Relaxed structures from a DFT study of Al(CH2CHCH2)Cl2 adsorbed on Al/Rh-terminated RhAl(110)

They can include metastable forms and reference structures, such as a clean host or a free molecule. Learned potentials proposed many of the starting structures, and made any amorphous part.

A slab (Al33C3Cl2H5Rh32), relaxed in rev-vdW-DF2 with the first 32 atoms held:
75
Lattice="10.3569 0 0 -3.4523 9.7646 0 0 0 25" pbc="T T F"
Rh 0.863 1.221 6
Al 3.452 1.221 6
Rh 6.042 1.221 6
Al 8.631 1.221 6
Al 0 3.662 6
Rh 2.589 3.662 6
Al 5.178 3.662 6
Rh 7.768 3.662 6
Rh -0.863 6.103 6
Al 1.726 6.103 6
Rh 4.315 6.103 6
Al 6.905 6.103 6
Al -1.726 8.544 6
Rh 0.863 8.544 6
Al 3.452 8.544 6
Rh 6.042 8.544 6
Al 0 0 8.114
Rh 2.589 0 8.114
Al 5.178 0 8.114
Rh 7.768 0 8.114
Rh -0.863 2.441 8.114
Al 1.726 2.441 8.114
Rh 4.315 2.441 8.114
Al 6.905 2.441 8.114
Al -1.726 4.882 8.114
Rh 0.863 4.882 8.114
Al 3.452 4.882 8.114
Rh 6.042 4.882 8.114
Rh -2.589 7.324 8.114
Al 0 7.324 8.114
Rh 2.589 7.324 8.114
Al 5.179 7.324 8.114
Rh 0.891 1.204 10.207
Rh 6.062 1.207 10.202
Al 0.001 3.668 10.243
Rh 2.589 3.663 10.182
Al 5.181 3.673 10.237
Rh 7.772 3.661 10.176
Rh -0.867 6.104 10.184
Al 1.717 6.088 10.228
Rh 4.304 6.105 10.176
Al 6.898 6.097 10.243
Rh 0.834 8.563 10.203
Rh 6.023 8.557 10.2
Al 3.453 1.225 10.272
Al 8.63 1.228 10.259
Al -1.726 8.541 10.268
Al 3.46 8.551 10.26
Rh -0.845 2.454 12.237
Rh 4.339 2.477 12.239
Rh 7.747 7.311 12.244
Rh 0.875 4.893 12.253
Rh 6.042 4.876 12.251
Rh 2.598 7.336 12.265
Al 6.901 9.761 12.344
Al 5.15 0.007 12.368
Rh 7.761 0.011 12.356
Al 1.739 2.475 12.391
Al 6.915 2.479 12.415
Al 8.627 4.885 12.444
Al 0.023 7.306 12.394
Al 5.169 7.264 12.427
Rh -0.861 9.763 12.429
Al 3.461 4.915 12.513
C 2.152 0.444 14.58
Al 2.646 8.231 14.588
C -0.263 9.25 14.615
H 1.138 0.126 14.84
H -0.592 8.22 14.817
H 4.839 0.854 14.889
H 2.395 1.468 14.88
Cl 4.447 9.62 14.887
C 1.141 9.552 15.042
Cl 2.786 6.727 16.115
H 1.199 9.379 16.139

A slab (Al33C3Cl2H5Rh32), relaxed in rev-vdW-DF2 with the first 32 atoms held:
75
Lattice="10.3569 0 0 -3.4523 9.7646 0 0 0 25" pbc="T T F"
Rh 0.863 1.221 6
Al 3.452 1.221 6
Rh 6.042 1.221 6
Al 8.631 1.221 6
Al 0 3.662 6
Rh 2.589 3.662 6
Al 5.178 3.662 6
Rh 7.768 3.662 6
Rh -0.863 6.103 6
Al 1.726 6.103 6
Rh 4.315 6.103 6
Al 6.905 6.103 6
Al -1.726 8.544 6
Rh 0.863 8.544 6
Al 3.452 8.544 6
Rh 6.042 8.544 6
Al 0 0 8.114
Rh 2.589 0 8.114
Al 5.178 0 8.114
Rh 7.768 0 8.114
Rh -0.863 2.441 8.114
Al 1.726 2.441 8.114
Rh 4.315 2.441 8.114
Al 6.905 2.441 8.114
Al -1.726 4.882 8.114
Rh 0.863 4.882 8.114
Al 3.452 4.882 8.114
Rh 6.042 4.882 8.114
Rh -2.589 7.324 8.114
Al 0 7.324 8.114
Rh 2.589 7.324 8.114
Al 5.179 7.324 8.114
Rh 0.881 1.207 10.2
Rh 6.039 1.224 10.176
Al 8.627 1.213 10.243
Rh 2.563 3.683 10.208
Al 5.184 3.665 10.243
Rh 7.77 3.659 10.184
Rh -0.836 6.082 10.203
Rh 4.316 6.103 10.183
Al 6.893 6.089 10.228
Rh 6.047 8.534 10.176
Rh 0.843 8.559 10.202
Al 3.461 8.55 10.237
Al 3.458 1.223 10.259
Al -0.003 3.661 10.268
Al 1.73 6.105 10.273
Al -1.723 8.554 10.259
Rh 9.489 2.417 12.244
Rh 4.321 2.463 12.237
Rh 2.614 7.357 12.24
Al 1.724 2.436 12.344
Rh 6.046 4.897 12.253
Rh -2.581 7.336 12.264
Rh 4.309 9.762 12.251
Al 5.21 0.022 12.416
Al 6.908 2.439 12.444
Rh 0.858 4.883 12.43
Al 3.479 4.906 12.393
Al 8.606 4.898 12.394
Al 0.016 7.3 12.365
Al 6.851 9.736 12.427
Rh -0.851 9.761 12.356
Al 5.206 7.342 12.514
C 1.417 4.612 14.582
C 0.168 5.269 14.617
Al -1.758 7.674 14.591
H 1.459 3.549 14.839
H -0.694 4.614 14.814
Cl 2.402 0.072 14.886
H 2.301 5.183 14.885
H 0.905 7.28 14.902
C -0.018 6.69 15.052
H -0.2 6.681 16.148
Cl 7.123 7.314 16.111

A slab (Al33C3Cl2H5Rh32), relaxed in rev-vdW-DF2 with the first 32 atoms held:
75
Lattice="10.3569 0 0 -3.4523 9.7646 0 0 0 25" pbc="T T F"
Rh 0.863 1.221 6
Al 3.452 1.221 6
Rh 6.042 1.221 6
Al 8.631 1.221 6
Al 0 3.662 6
Rh 2.589 3.662 6
Al 5.178 3.662 6
Rh 7.768 3.662 6
Rh -0.863 6.103 6
Al 1.726 6.103 6
Rh 4.315 6.103 6
Al 6.905 6.103 6
Al -1.726 8.544 6
Rh 0.863 8.544 6
Al 3.452 8.544 6
Rh 6.042 8.544 6
Al 0 0 8.114
Rh 2.589 0 8.114
Al 5.178 0 8.114
Rh 7.768 0 8.114
Rh -0.863 2.441 8.114
Al 1.726 2.441 8.114
Rh 4.315 2.441 8.114
Al 6.905 2.441 8.114
Al -1.726 4.882 8.114
Rh 0.863 4.882 8.114
Al 3.452 4.882 8.114
Rh 6.042 4.882 8.114
Rh -2.589 7.324 8.114
Al 0 7.324 8.114
Rh 2.589 7.324 8.114
Al 5.179 7.324 8.114
Rh 0.881 1.208 10.204
Rh 6.065 1.208 10.185
Al 0.007 3.668 10.246
Rh 2.606 3.657 10.181
Al 5.192 3.681 10.229
Rh 7.772 3.663 10.183
Rh -0.872 6.108 10.177
Al 1.725 6.093 10.241
Rh 4.315 6.102 10.185
Al 6.903 6.102 10.247
Rh 0.843 8.551 10.196
Rh 6.012 8.562 10.208
Al 3.441 1.209 10.253
Al 8.629 1.224 10.276
Al -1.731 8.541 10.268
Al 3.452 8.537 10.269
Rh 0.864 4.894 12.248
Rh 2.572 7.296 12.247
Rh 7.746 7.317 12.248
Rh 4.324 2.423 12.263
Rh -0.848 2.458 12.252
Rh 6.031 4.874 12.256
Al 1.752 9.761 12.318
Al 0.001 0.005 12.37
Rh 2.588 0.012 12.356
Rh 7.76 0.026 12.416
Al 1.736 2.505 12.43
Al 6.888 2.462 12.389
Al -1.723 4.888 12.439
Al -0.01 7.293 12.411
Al 5.159 7.286 12.395
Al 3.442 4.847 12.523
Al 4.206 1.873 14.649
C 8.021 0.091 14.695
H 5.106 8.91 14.812
Cl 2.814 0.043 14.896
H 8.603 0.979 14.958
C 6.67 0.074 15.076
H 2.73 8.854 15.091
C 5.91 1.18 15.592
H 6.509 2.084 15.785
Cl 3.357 3.374 15.95
H 5.359 0.868 16.498

A slab (Al33C3Cl2H5Rh32), relaxed in rev-vdW-DF2 with the first 32 atoms held:
75
Lattice="10.3569 0 0 -3.4523 9.7646 0 0 0 25" pbc="T T F"
Rh 0.863 1.221 6
Al 3.452 1.221 6
Rh 6.042 1.221 6
Al 8.631 1.221 6
Al 0 3.662 6
Rh 2.589 3.662 6
Al 5.178 3.662 6
Rh 7.768 3.662 6
Rh -0.863 6.103 6
Al 1.726 6.103 6
Rh 4.315 6.103 6
Al 6.905 6.103 6
Al -1.726 8.544 6
Rh 0.863 8.544 6
Al 3.452 8.544 6
Rh 6.042 8.544 6
Al 0 0 8.114
Rh 2.589 0 8.114
Al 5.178 0 8.114
Rh 7.768 0 8.114
Rh -0.863 2.441 8.114
Al 1.726 2.441 8.114
Rh 4.315 2.441 8.114
Al 6.905 2.441 8.114
Al -1.726 4.882 8.114
Rh 0.863 4.882 8.114
Al 3.452 4.882 8.114
Rh 6.042 4.882 8.114
Rh -2.589 7.324 8.114
Al 0 7.324 8.114
Rh 2.589 7.324 8.114
Al 5.179 7.324 8.114
Rh 0.853 1.225 10.178
Al 3.453 1.211 10.236
Rh 6.068 1.207 10.209
Rh 2.584 3.656 10.178
Rh 7.755 3.668 10.201
Rh -0.854 6.095 10.185
Al 1.715 6.088 10.224
Rh 4.325 6.108 10.192
Al 6.906 6.106 10.242
Rh 0.881 8.533 10.179
Al -1.706 8.55 10.237
Rh 6.014 8.558 10.219
Al 8.631 1.218 10.263
Al 0.004 3.661 10.258
Al 5.174 3.667 10.258
Al 3.457 8.566 10.278
Rh 2.605 0.01 12.249
Rh 4.295 2.42 12.241
Rh -2.542 7.328 12.216
Rh -0.855 2.437 12.256
Rh 0.879 4.892 12.266
Al 3.453 4.862 12.34
Rh 6.115 4.876 12.297
Rh 2.584 7.293 12.268
Al 6.853 2.445 12.366
Al -1.673 4.883 12.398
Al 5.165 7.34 12.404
Al 1.706 9.731 12.44
Al -3.381 9.752 12.359
Rh 7.81 0.043 12.465
Al 1.724 2.429 12.454
Al 0.032 7.361 12.484
C 7.906 1.079 14.517
H 8.801 1.722 14.523
Cl 5.53 6.141 14.525
Al 3.046 7.025 14.634
H 6.99 1.594 14.832
C 4.607 9.502 14.899
H 5.635 9.125 14.961
C 3.592 8.694 15.601
H 2.668 9.272 15.782
Cl 2.198 5.535 15.935
H 3.995 8.357 16.572
